Relaxed structures: Pmmn CuTe(001) on I-42d CaGeN2(100)

9 cells of CuTe(001) on 3 of CaGeN2(100), with [1-20] along [011]; the film is strained by +3.9% and −3.1% in the plane and −0.7% along its normal. The learned potential PET-MAD placed the film on the substrate, for up to three pairs of terminations. DFT then relaxed up to 6 Å on each side of the interface, with the rest of the substrate held and the rest of the film rigid, and the same atoms of each slab alone.

The interface (42 Ca, 36 Cu, 42 Ge, 84 N and 36 Te atoms), relaxed in r2SCAN+rVV10:
240
Lattice="5.4352 7.0669 0 -10.8705 7.0669 0 0 0 44.8" pbc="T T F"
N -3.761 2.83 6.929
N 1.674 2.83 6.929
N -7.6 7.132 6.91
N -2.165 7.132 6.91
N 3.27 7.132 6.91
N -3.761 9.897 6.929
Ca -2.5 5.045 7.646
Ca 2.936 5.045 7.646
Ca -2.5 12.112 7.646
Ca -0.014 0.143 7.713
Ca -5.449 7.21 7.713
Ca -0.014 7.21 7.713
Ge -8.079 8.629 7.746
Ge -2.644 8.629 7.746
Ge 2.791 8.629 7.746
Ge -5.019 3.284 8.086
Ge 0.416 3.284 8.086
Ge -5.019 10.351 8.086
N -1.181 2.614 8.569
N -6.616 9.681 8.569
N -1.181 9.681 8.569
N -4.441 4.641 9.129
N 0.994 4.641 9.129
N -4.441 11.708 9.129
N -9.026 8.305 9.364
N -3.59 8.305 9.364
N 1.845 8.305 9.364
N -6.795 6.224 9.614
N -1.36 6.224 9.614
N 4.075 6.224 9.614
Ca -2.732 3.447 10.476
Ge -8.179 7.098 10.533
Ge -2.743 7.097 10.533
Ge 2.692 7.098 10.533
Ca -8.167 10.514 10.476
Ca -2.732 10.514 10.476
Ge -5.467 5.347 10.556
Ge -0.031 5.347 10.556
Ge -5.467 12.414 10.556
Ca -0.038 1.644 10.652
Ca -5.473 8.711 10.652
Ca -0.038 8.711 10.652
N -9.555 6.245 11.469
N -4.12 6.245 11.469
N 1.316 6.244 11.469
N -6.368 4.351 11.856
N -0.933 4.351 11.856
N -6.368 11.418 11.856
N -7.249 7.875 11.963
N -1.814 7.874 11.963
N 3.622 7.874 11.963
N -4.076 2.65 12.336
N 1.359 2.65 12.336
N -4.076 9.717 12.336
Ca 0 0 13.265
Ge -2.718 1.767 13.265
Ge -5.435 3.533 13.265
Ge 0 3.533 13.265
Ca -8.153 5.3 13.265
Ca -2.718 5.3 13.265
Ca 2.718 5.3 13.265
Ca -5.435 7.067 13.265
Ca 0 7.067 13.265
Ge -8.153 8.834 13.265
Ge -2.718 8.834 13.265
Ge -5.435 10.6 13.265
N -1.359 2.65 14.193
N -6.794 9.717 14.193
N -1.359 9.717 14.193
N -4.507 4.417 14.624
N 0.929 4.417 14.624
N -9.081 7.95 14.624
N -3.646 7.95 14.624
N 1.789 7.95 14.624
N -4.507 11.484 14.624
N -6.794 6.184 15.054
N -1.359 6.184 15.054
N 4.076 6.183 15.054
Ca 0 1.767 15.983
Ca -2.718 3.533 15.983
Ca 2.718 3.533 15.983
Ge -5.435 5.3 15.983
Ge 0 5.3 15.983
Ge -8.153 7.067 15.983
Ge -2.718 7.067 15.983
Ge 2.718 7.067 15.983
Ca -5.435 8.834 15.983
Ca 0 8.834 15.983
Ca -2.718 10.6 15.983
Ge -5.435 12.367 15.983
N -9.512 6.184 16.911
N -4.076 6.184 16.911
N 1.359 6.184 16.911
N -6.364 4.417 17.341
N -0.928 4.417 17.341
N -7.224 7.95 17.341
N -1.789 7.95 17.341
N 3.646 7.95 17.341
N -6.364 11.484 17.341
N -4.076 2.65 17.772
N 1.359 2.65 17.772
N -4.076 9.717 17.772
Ca 0 0 18.7
Ge -2.718 1.767 18.7
Ge -5.435 3.533 18.7
Ge 0 3.533 18.7
Ca -8.153 5.3 18.7
Ca -2.718 5.3 18.7
Ca 2.718 5.3 18.7
Ca -5.435 7.067 18.7
Ca 0 7.067 18.7
Ge -8.153 8.834 18.7
Ge -2.718 8.834 18.7
Ge -5.435 10.6 18.7
N -1.359 2.65 19.629
N -6.794 9.717 19.629
N -1.359 9.717 19.629
N 1.828 7.845 19.978
N -9.051 7.853 20
N -3.666 7.863 19.976
N -4.503 4.339 20.143
N 0.937 4.377 20.086
N -4.469 11.361 20.157
N -6.797 6.036 20.536
N 4.087 6.058 20.51
N -1.32 6.234 20.464
Ca 0.079 8.699 21.342
Ca -5.305 8.955 21.337
Ca 0.164 2.047 21.376
Ca -2.636 3.457 21.419
Ca 2.829 3.733 21.433
Ge 0.024 5.354 21.424
Ge -8.098 7.071 21.396
Ge -2.71 7.085 21.371
Ge 2.794 7.096 21.392
Ge -5.338 12.419 21.444
Ge -5.365 5.329 21.49
Ca -2.545 10.674 21.506
N 1.397 6.249 22.335
N -1.717 1.271 22.418
N -4.037 6.246 22.399
N -9.463 6.252 22.393
N -1.871 8.261 22.504
N -7.119 8.085 22.598
N -0.939 4.422 22.704
N -6.268 11.599 22.867
N -6.332 4.645 23.07
N 1.447 2.804 23.247
N -3.973 2.817 23.346
N -3.863 9.963 23.566
Ge -2.583 1.701 24.014
Ge -8.111 8.809 23.989
Ge -2.576 8.659 24.15
Ge -5.534 10.444 24.053
Ge -0.13 10.378 24.06
Ca -0.156 0.31 24.188
Ge 0.126 3.891 24.192
Ca -2.729 4.998 24.244
Ca -5.485 7.147 24.229
Ca -2.966 12.331 24.322
Ca 2.718 5.045 24.365
Ca 0.373 7.207 24.394
N 2.658 7.245 24.898
N -1.309 2.795 24.955
N -1.045 9.191 24.992
N -6.752 9.59 24.982
N -3.247 7.203 25.133
N -8.821 7.49 25.141
Te -9.157 8.616 26.89
Te -1.186 2.296 27.046
Te -4.137 3.382 27.042
Te -5.053 11.934 27.098
Te -3.076 7.363 27.21
Te -1.925 11.361 27.201
Te -0.251 6.39 27.3
Te 2.83 5.448 27.415
Te -6.082 7.974 27.359
Cu -0.272 4.159 28.616
Cu -3.941 5.407 28.681
Cu -9.881 6.901 28.674
Cu 0.587 8.447 28.713
Cu -2.219 9.312 28.703
Cu 3.391 7.522 28.836
Cu -5.678 10.028 28.81
Cu -6.743 6.04 28.947
Cu 2.303 3.728 29.156
Cu -5.671 3.725 29.32
Cu -3.549 11.603 29.305
Cu -3.005 3.032 29.401
Cu -7.793 8.36 29.482
Cu 1.327 6.097 29.618
Cu -6.475 12.271 29.587
Cu 0.555 2.051 29.729
Cu -1.177 6.887 29.671
Cu -5.071 7.703 29.738
Te -2.236 4.956 30.873
Te -3.916 9.611 30.891
Te -8.385 6.362 31.008
Te 5.003 7.196 31.021
Te 2.069 8.138 31.003
Te -1.002 9.002 31.014
Te -5.196 5.588 31.095
Te -7.006 10.218 31.117
Te 0.633 4.162 31.172
Te -1.316 2.517 34.212
Te -4.335 3.302 34.212
Te 2.911 5.658 34.212
Te -0.108 6.443 34.212
Te -3.128 7.228 34.212
Te -6.147 8.013 34.212
Te -9.167 8.798 34.212
Te -1.92 11.154 34.212
Te -4.939 11.939 34.212
Cu 2.318 3.692 35.811
Cu -0.702 4.477 35.811
Cu -3.721 5.262 35.811
Cu -6.741 6.048 35.811
Cu -9.761 6.833 35.811
Cu 3.525 7.618 35.811
Cu 0.506 8.403 35.811
Cu -2.514 9.188 35.811
Cu -5.533 9.973 35.811
Cu 0.198 2.114 36.42
Cu -2.822 2.899 36.42
Cu 1.405 6.04 36.42
Cu -1.614 6.825 36.42
Cu -4.634 7.611 36.42
Cu -7.653 8.396 36.42
Cu -0.406 10.751 36.42
Cu -3.426 11.537 36.42
Cu -6.446 12.322 36.42
Te 0.799 4.079 38.031
Te -2.22 4.864 38.031
Te -5.24 5.649 38.031
Te -8.259 6.434 38.031
Te 5.027 7.219 38.031
Te 2.007 8.005 38.031
Te -1.012 8.79 38.031
Te -4.032 9.575 38.031
Te -7.052 10.36 38.031

The strained slab of Pmmn CuTe(001) alone (36 Cu and 36 Te atoms), relaxed in r2SCAN+rVV10:
72
Lattice="5.4352 7.0669 0 -10.8705 7.0669 0 0 0 24" pbc="T T F"
Te -1.301 2.51 6.599
Te -4.321 3.303 6.599
Te 2.927 5.653 6.606
Te -0.095 6.441 6.594
Te -3.108 7.227 6.602
Te -6.132 8.014 6.599
Te -9.152 8.797 6.601
Te -1.902 11.153 6.601
Te -4.925 11.939 6.598
Cu 2.308 3.696 8.211
Cu -0.696 4.474 8.205
Cu -3.708 5.264 8.208
Cu -6.734 6.049 8.208
Cu -9.75 6.835 8.207
Cu 3.521 7.616 8.21
Cu 0.519 8.406 8.205
Cu -2.514 9.19 8.21
Cu -5.512 9.973 8.208
Cu 0.199 2.121 8.817
Cu -2.809 2.908 8.818
Cu 1.388 6.052 8.82
Cu -1.583 6.832 8.817
Cu -4.627 7.619 8.817
Cu -7.639 8.406 8.815
Cu -0.394 10.761 8.816
Cu -3.416 11.547 8.818
Cu -6.424 12.328 8.814
Te 0.814 4.081 10.415
Te -2.208 4.872 10.412
Te -5.223 5.656 10.411
Te -8.245 6.443 10.412
Te 5.039 7.224 10.411
Te 2.021 8.009 10.414
Te -0.999 8.8 10.411
Te -4.015 9.581 10.415
Te -7.04 10.369 10.407
Te -1.291 2.519 13.523
Te -4.31 3.305 13.523
Te 2.937 5.66 13.523
Te -0.083 6.446 13.523
Te -3.103 7.231 13.523
Te -6.122 8.016 13.523
Te -9.142 8.801 13.523
Te -1.895 11.157 13.523
Te -4.914 11.942 13.523
Cu 2.343 3.694 15.122
Cu -0.677 4.48 15.122
Cu -3.696 5.265 15.122
Cu -6.716 6.05 15.122
Cu -9.736 6.835 15.122
Cu 3.551 7.621 15.122
Cu 0.531 8.406 15.122
Cu -2.488 9.191 15.122
Cu -5.508 9.976 15.122
Cu 0.223 2.117 15.731
Cu -2.797 2.902 15.731
Cu 1.431 6.043 15.731
Cu -1.589 6.828 15.731
Cu -4.609 7.613 15.731
Cu -7.628 8.399 15.731
Cu -0.381 10.754 15.731
Cu -3.401 11.539 15.731
Cu -6.42 12.325 15.731
Te 0.824 4.081 17.342
Te -2.195 4.867 17.342
Te -5.215 5.652 17.342
Te -8.234 6.437 17.342
Te 5.052 7.222 17.342
Te 2.032 8.007 17.342
Te -0.987 8.793 17.342
Te -4.007 9.578 17.342
Te -7.027 10.363 17.342

The interface (42 Ca, 36 Cu, 42 Ge, 84 N and 36 Te atoms), relaxed in r2SCAN+rVV10:
240
Lattice="5.4352 7.0669 0 -10.8705 7.0669 0 0 0 44.8" pbc="T T F"
N -9.001 6.687 6.649
N -3.566 6.686 6.649
N 1.87 6.686 6.649
N -7.928 7.184 6.886
N -2.493 7.184 6.886
N 2.942 7.184 6.886
Ca -0.185 0.204 7.934
Ca -5.62 7.271 7.934
Ca -0.185 7.27 7.934
Ge -5.422 3.681 8.049
Ge 0.013 3.68 8.049
Ge -5.422 10.747 8.049
Ge -2.887 1.911 8.086
Ca -2.723 4.976 8.111
Ca 2.712 4.976 8.111
Ge -8.322 8.978 8.086
Ge -2.887 8.978 8.086
Ca -2.723 12.043 8.111
N -1.292 2.555 8.858
N -6.727 9.622 8.858
N -1.292 9.622 8.858
N -9.11 7.99 9.447
N -3.675 7.99 9.447
N 1.76 7.99 9.447
N -4.474 4.194 9.606
N 0.962 4.194 9.606
N -4.474 11.261 9.606
N -6.777 6.134 9.796
N -1.342 6.134 9.796
N 4.093 6.134 9.796
Ca 0.062 1.824 10.767
Ge -5.406 5.295 10.8
Ge 0.03 5.295 10.8
Ge -8.133 7.062 10.75
Ge -2.697 7.062 10.75
Ge 2.738 7.062 10.75
Ca -5.373 8.891 10.767
Ca 0.062 8.891 10.767
Ge -5.406 12.361 10.8
Ca -2.637 3.397 10.879
Ca -8.072 10.464 10.879
Ca -2.637 10.464 10.879
N -9.495 6.212 11.701
N -4.059 6.212 11.701
N 1.376 6.212 11.701
N -7.214 8.003 12.091
N -1.778 8.003 12.091
N 3.657 8.003 12.091
N -6.352 4.46 12.171
N -0.917 4.46 12.171
N -6.352 11.527 12.171
N -4.076 2.65 12.577
N 1.359 2.65 12.577
N -4.076 9.717 12.577
Ca 0 0 13.505
Ge -2.718 1.767 13.505
Ge -5.435 3.533 13.505
Ge 0 3.533 13.505
Ca -8.153 5.3 13.505
Ca -2.718 5.3 13.505
Ca 2.718 5.3 13.505
Ca -5.435 7.067 13.505
Ca 0 7.067 13.505
Ge -8.153 8.834 13.505
Ge -2.718 8.834 13.505
Ge -5.435 10.6 13.505
N -1.359 2.65 14.434
N -6.794 9.717 14.434
N -1.359 9.717 14.434
N -4.507 4.417 14.864
N 0.929 4.417 14.864
N -9.081 7.95 14.864
N -3.646 7.95 14.864
N 1.789 7.95 14.864
N -4.507 11.484 14.864
N -6.794 6.184 15.294
N -1.359 6.184 15.294
N 4.076 6.183 15.294
Ca 0 1.767 16.223
Ca -2.718 3.533 16.223
Ca 2.718 3.533 16.223
Ge -5.435 5.3 16.223
Ge 0 5.3 16.223
Ge -8.153 7.067 16.223
Ge -2.718 7.067 16.223
Ge 2.718 7.067 16.223
Ca -5.435 8.834 16.223
Ca 0 8.834 16.223
Ca -2.718 10.6 16.223
Ge -5.435 12.367 16.223
N -9.512 6.184 17.151
N -4.076 6.184 17.151
N 1.359 6.184 17.151
N -6.364 4.417 17.581
N -0.928 4.417 17.581
N -7.224 7.95 17.581
N -1.789 7.95 17.581
N 3.646 7.95 17.581
N -6.364 11.484 17.581
N -4.076 2.65 18.012
N 1.359 2.65 18.012
N -4.076 9.717 18.012
Ca 0 0 18.94
Ge -2.718 1.767 18.94
Ge -5.435 3.533 18.94
Ge 0 3.533 18.94
Ca -8.153 5.3 18.94
Ca -2.718 5.3 18.94
Ca 2.718 5.3 18.94
Ca -5.435 7.067 18.94
Ca 0 7.067 18.94
Ge -8.153 8.834 18.94
Ge -2.718 8.834 18.94
Ge -5.435 10.6 18.94
N -1.359 2.65 19.869
N -6.794 9.717 19.869
N -1.359 9.717 19.869
N -4.486 4.414 20.297
N 0.931 4.378 20.333
N -9.081 7.94 20.268
N 1.773 7.923 20.274
N -3.647 7.953 20.304
N -4.5 11.476 20.28
N -1.37 6.141 20.7
N 4.027 6.1 20.744
N -6.732 6.262 20.74
Ca 0.097 1.946 21.611
Ge -2.702 7.038 21.647
Ge -8.148 7.084 21.622
Ca -2.785 10.388 21.615
Ge -5.423 12.348 21.634
Ca -2.692 3.452 21.671
Ca 2.777 3.673 21.698
Ge -5.415 5.296 21.666
Ge -0.005 5.32 21.665
Ge 2.707 7.078 21.656
Ca -5.474 8.7 21.69
Ca 0.064 9.027 21.668
N -9.505 6.193 22.5
N -4.092 6.222 22.649
N 1.385 6.157 22.646
N -1.801 1.204 22.732
N -1.696 8.092 22.788
N -0.913 11.184 22.75
N -1.016 4.408 22.94
N -7.223 7.932 23.051
N -6.343 11.503 23.065
N 1.362 2.754 23.618
N -4.079 9.599 23.625
N -4.028 2.731 23.858
Ca -8.006 5.455 24.196
Ca 5.335 6.946 24.217
Ge -0.27 3.452 24.336
Ge -2.442 8.893 24.261
Ge -2.448 1.785 24.37
Ge -8.138 8.802 24.433
Ge -0.283 10.55 24.388
Ca -0.075 6.987 24.464
Ge -5.432 10.635 24.458
Ca -2.986 5.098 24.55
Ca 2.473 4.999 24.65
Ca -5.157 7.415 24.674
N -5.662 5.12 25.343
N 3.036 7.224 25.339
N -8.857 7.36 25.377
N -2.682 7.419 25.413
N -4.692 12.098 25.368
N 0.097 4.845 25.534
Te -9.452 6.171 26.885
Te -6.546 5.253 27.333
Te 3.869 7.318 27.273
Te -2.379 8.37 27.28
Te 0.03 4.027 27.433
Te 0.52 7.904 27.502
Te -8.088 10.184 27.451
Te -5.118 9.346 27.582
Te -3.161 4.516 27.688
Cu -1.8 2.352 28.757
Cu 3.439 5.303 28.855
Cu -6.064 7.317 28.968
Cu -2.563 6.612 29.089
Cu -8.453 8.175 29.1
Cu 1.064 9.787 29.112
Cu 0.157 5.904 29.191
Cu -4.181 11.103 29.179
Cu -1.569 10.642 29.29
Cu 2.156 7.483 29.545
Cu -4.87 13.508 29.47
Cu -4.949 5.103 29.632
Cu 1.821 3.55 29.824
Cu -6.563 9.801 29.834
Cu -0.761 8.258 29.909
Cu -7.865 5.859 30.041
Cu -3.275 8.847 29.997
Cu -2.279 4.378 30.144
Te 0.214 1.702 30.379
Te -5.977 11.926 31.115
Te 1.962 5.575 31.224
Te -4.496 7.02 31.263
Te -2.724 2.215 31.381
Te -1.285 6.28 31.424
Te -7.283 7.926 31.447
Te -0.007 10.226 31.469
Te -3.044 10.918 31.519
Te -0.4 3.923 34.508
Te -3.419 4.708 34.508
Te -6.439 5.494 34.508
Te -9.458 6.279 34.508
Te 3.828 7.064 34.508
Te 0.808 7.849 34.508
Te -2.211 8.634 34.508
Te -5.231 9.42 34.508
Te -8.25 10.205 34.508
Cu -0.993 1.958 36.107
Cu -4.013 2.743 36.107
Cu 3.234 5.098 36.107
Cu 0.215 5.883 36.107
Cu -2.805 6.669 36.107
Cu -5.825 7.454 36.107
Cu -8.844 8.239 36.107
Cu -1.597 10.595 36.107
Cu -4.617 11.38 36.107
Cu 1.114 3.521 36.716
Cu -1.906 4.306 36.716
Cu -4.925 5.091 36.716
Cu -7.945 5.876 36.716
Cu 2.322 7.447 36.716
Cu -0.698 8.232 36.716
Cu -3.717 9.017 36.716
Cu -6.737 9.802 36.716
Cu -5.529 13.728 36.716
Te 0.508 1.559 38.326
Te -2.512 2.344 38.326
Te 1.716 5.485 38.326
Te -1.304 6.27 38.326
Te -4.323 7.056 38.326
Te -7.343 7.841 38.326
Te -0.096 10.196 38.326
Te -3.116 10.982 38.326
Te -6.135 11.767 38.326
